Relaxed structures: Pnma TiB(210) on P-6m2 WC(10-10)

2 cells of TiB(210) on 9 of WC(10-10), with [1-20] along [0001]; the film is strained by −1.4% and −4.3% in the plane and +1.0% along its normal. The learned potential PET-MAD placed the film on the substrate, for up to three pairs of terminations. DFT then relaxed up to 6 Å on each side of the interface, with the rest of the substrate held and the rest of the film rigid, and the same atoms of each slab alone.

The interface (48 B, 45 C, 48 Ti and 45 W atoms), relaxed in r2SCAN+rVV10:
186
Lattice="8.4986 0 0 0 8.7147 0 0 0 38.4" pbc="T T F"
W 2.83 0 7.343
W 5.663 0 7.343
W 8.496 0 7.343
W 2.83 2.904 7.343
W 5.663 2.904 7.343
W 8.496 2.904 7.343
W 2.83 5.809 7.343
W 5.663 5.809 7.343
W 8.496 5.809 7.343
C 1.413 1.452 8.069
C 4.246 1.452 8.069
C 7.079 1.452 8.069
C 1.413 4.357 8.069
C 4.246 4.357 8.069
C 7.079 4.357 8.069
C 1.413 7.262 8.069
C 4.246 7.262 8.069
C 7.079 7.262 8.069
W 2.831 1.452 9.774
W 5.664 1.452 9.774
W 8.497 1.452 9.774
W 2.831 4.357 9.774
W 5.664 4.357 9.774
W 8.497 4.357 9.774
W 2.831 7.262 9.774
W 5.664 7.262 9.774
W 8.497 7.262 9.774
C 1.411 0 10.63
C 4.244 0 10.63
C 7.077 0 10.63
C 1.411 2.905 10.63
C 4.244 2.905 10.63
C 7.077 2.905 10.63
C 1.411 5.81 10.63
C 4.244 5.81 10.63
C 7.077 5.81 10.63
W 0 0 12.304
W 2.833 0 12.304
W 5.666 0 12.304
W 0 2.905 12.304
W 2.833 2.905 12.304
W 5.666 2.905 12.304
W 0 5.81 12.304
W 2.833 5.81 12.304
W 5.666 5.81 12.304
C 1.416 1.452 13.142
C 4.249 1.452 13.142
C 7.082 1.452 13.142
C 1.416 4.357 13.142
C 4.249 4.357 13.142
C 7.082 4.357 13.142
C 1.416 7.262 13.142
C 4.249 7.262 13.142
C 7.082 7.262 13.142
W 0.002 1.458 14.806
W 2.834 1.456 14.813
W 5.664 1.452 14.801
W -0.001 4.355 14.829
W 2.836 4.355 14.833
W 5.667 4.361 14.831
W 2.835 7.247 14.824
W 5.664 7.25 14.831
W 8.498 7.249 14.808
C 1.434 0.001 15.604
C 4.249 2.914 15.64
C 7.086 2.904 15.643
C 7.079 8.714 15.618
C 1.421 2.912 15.677
C 1.412 5.787 15.662
C 4.259 5.805 15.707
C 7.068 5.805 15.684
C 4.241 8.702 15.65
W 0.021 8.706 17.233
W 2.831 0 17.328
W 5.683 0.03 17.299
W 5.666 2.876 17.297
W 2.818 5.8 17.349
W 2.841 2.878 17.357
W 8.491 2.916 17.351
W 5.645 5.806 17.421
W 8.478 5.794 17.366
C 1.384 7.265 17.883
C 1.363 1.399 18.042
C 4.295 1.436 17.952
C 7.179 1.443 18.156
C 7.054 4.331 18.162
C 7.107 7.303 18.151
C 4.226 4.32 18.27
C 4.206 7.286 18.294
C 1.416 4.405 18.449
B 7.586 2.298 19.508
B 3.463 3.642 19.535
B 7.659 6.752 19.538
B 3.506 7.912 19.649
Ti 1.515 2.469 19.793
Ti 5.764 3.7 19.841
Ti 1.504 6.771 19.802
Ti 5.778 7.874 19.83
Ti 4.127 1.415 20.008
Ti 8.275 4.565 19.997
Ti 8.403 0.314 20.054
Ti 4.093 5.778 20.072
B 2.095 4.585 20.221
B 2.223 0.166 20.395
B 6.362 1.482 20.431
B 6.369 5.837 20.444
B 1.29 3.687 21.645
B 5.546 2.383 21.705
B 5.559 6.717 21.716
B 1.335 8.03 21.682
Ti 7.884 2.461 21.792
Ti 3.606 3.581 21.81
Ti 7.888 6.818 21.8
Ti 3.652 7.924 21.886
Ti 6.211 0.275 22.333
Ti 1.968 1.407 22.305
Ti 6.192 4.621 22.332
Ti 1.933 5.764 22.314
B 0.009 0.214 22.465
B 4.256 1.477 22.498
B 8.485 4.565 22.491
B 4.233 5.811 22.504
B 3.451 2.386 23.833
B 7.703 3.643 23.828
B 3.45 6.73 23.845
B 7.707 8.005 23.826
Ti 5.745 2.451 24.044
Ti 1.497 3.585 24.016
Ti 5.741 6.806 24.044
Ti 1.501 7.94 24.027
Ti 4.083 0.278 24.485
Ti 8.333 1.401 24.476
Ti 4.08 4.628 24.492
Ti 8.338 5.757 24.47
B 6.392 0.198 24.661
B 2.141 1.476 24.663
B 6.392 4.555 24.661
B 2.141 5.833 24.663
B 1.338 2.376 26.01
B 5.585 3.657 26.007
B 1.338 6.734 26.01
B 5.585 8.014 26.007
Ti 3.635 2.455 26.194
Ti 7.895 3.577 26.191
Ti 3.635 6.813 26.194
Ti 7.895 7.935 26.191
Ti 1.968 0.277 26.647
Ti 6.218 1.398 26.646
Ti 1.968 4.635 26.647
Ti 6.218 5.755 26.646
B 4.277 0.198 26.826
B 0.029 1.478 26.826
B 4.277 4.555 26.826
B 0.029 5.835 26.826
B 7.729 2.374 28.167
B 3.481 3.66 28.167
B 7.729 6.731 28.167
B 3.481 8.017 28.167
Ti 1.533 2.451 28.37
Ti 5.783 3.582 28.368
Ti 1.533 6.809 28.37
Ti 5.783 7.939 28.368
Ti 8.355 0.272 28.782
Ti 4.106 1.404 28.782
Ti 8.355 4.629 28.782
Ti 4.106 5.761 28.782
B 2.167 0.212 29.004
B 6.417 1.466 29.004
B 2.167 4.57 29.004
B 6.417 5.824 29.004
B 5.607 2.343 30.36
B 1.359 3.691 30.356
B 5.607 6.701 30.36
B 1.359 8.048 30.356
Ti 7.943 2.456 30.481
Ti 3.693 3.58 30.48
Ti 7.943 6.813 30.481
Ti 3.693 7.938 30.48
Ti 6.25 0.293 31.013
Ti 2.001 1.386 31.014
Ti 6.25 4.651 31.013
Ti 2.001 5.744 31.014
B 0.028 0.223 31.058
B 4.276 1.456 31.06
B 0.028 4.58 31.058
B 4.276 5.814 31.06

The strained slab of Pnma TiB(210) alone (48 B and 48 Ti atoms), relaxed in r2SCAN+rVV10:
96
Lattice="8.4986 0 0 0 8.7147 0 0 0 25.6" pbc="T T F"
B 7.726 2.358 7.059
B 3.477 3.618 7.059
B 7.726 6.715 7.059
B 3.477 7.975 7.059
Ti 1.502 2.421 7.162
Ti 5.751 3.554 7.162
Ti 1.502 6.779 7.162
Ti 5.751 7.912 7.162
Ti 8.294 0.247 7.613
Ti 4.044 1.371 7.614
Ti 8.294 4.604 7.613
Ti 4.044 5.728 7.614
B 2.144 0.147 7.79
B 6.394 1.471 7.79
B 2.144 4.505 7.79
B 6.394 5.828 7.79
B 5.57 2.353 9.126
B 1.321 3.622 9.126
B 5.57 6.71 9.126
B 1.321 7.98 9.126
Ti 7.873 2.431 9.332
Ti 3.624 3.545 9.332
Ti 7.873 6.788 9.332
Ti 3.624 7.902 9.332
Ti 6.209 0.246 9.761
Ti 1.96 1.372 9.762
Ti 6.209 4.603 9.761
Ti 1.96 5.729 9.762
B 0.003 0.177 9.95
B 0.003 4.535 9.95
B 4.252 1.441 9.95
B 4.252 5.798 9.95
B 3.453 2.35 11.3
B 7.703 3.625 11.299
B 3.453 6.708 11.3
B 7.703 7.983 11.299
Ti 5.751 2.423 11.488
Ti 1.502 3.553 11.488
Ti 5.751 6.78 11.488
Ti 1.502 7.91 11.488
Ti 4.083 0.244 11.958
Ti 8.332 1.375 11.958
Ti 4.083 4.602 11.958
Ti 8.332 5.732 11.958
B 6.395 0.17 12.126
B 2.144 1.448 12.128
B 6.395 4.527 12.126
B 2.144 5.805 12.128
B 1.34 2.348 13.475
B 5.588 3.629 13.473
B 1.34 6.706 13.475
B 5.588 7.986 13.473
Ti 3.638 2.428 13.659
Ti 7.897 3.549 13.656
Ti 3.638 6.785 13.659
Ti 7.897 7.907 13.656
Ti 1.97 0.249 14.112
Ti 6.22 1.37 14.112
Ti 1.97 4.607 14.112
Ti 6.22 5.727 14.112
B 4.279 0.17 14.291
B 0.031 1.45 14.291
B 4.279 4.527 14.291
B 0.031 5.807 14.291
B 7.731 2.346 15.632
B 3.483 3.632 15.633
B 7.731 6.703 15.632
B 3.483 7.989 15.633
Ti 1.535 2.423 15.835
Ti 5.785 3.554 15.834
Ti 1.535 6.781 15.835
Ti 5.785 7.911 15.834
Ti 8.357 0.244 16.248
Ti 4.108 1.376 16.247
Ti 8.357 4.601 16.248
Ti 4.108 5.733 16.247
B 2.17 0.184 16.469
B 6.419 1.438 16.469
B 2.17 4.542 16.469
B 6.419 5.795 16.469
B 5.61 2.315 17.825
B 1.361 3.663 17.821
B 5.61 6.673 17.825
B 1.361 8.02 17.821
Ti 7.945 2.428 17.946
Ti 3.696 3.552 17.945
Ti 7.945 6.785 17.946
Ti 3.696 7.91 17.945
B 0.03 0.195 18.524
Ti 6.253 0.265 18.479
Ti 2.003 1.358 18.479
B 4.279 1.428 18.525
B 0.03 4.552 18.524
Ti 6.253 4.623 18.479
Ti 2.003 5.715 18.479
B 4.279 5.785 18.525
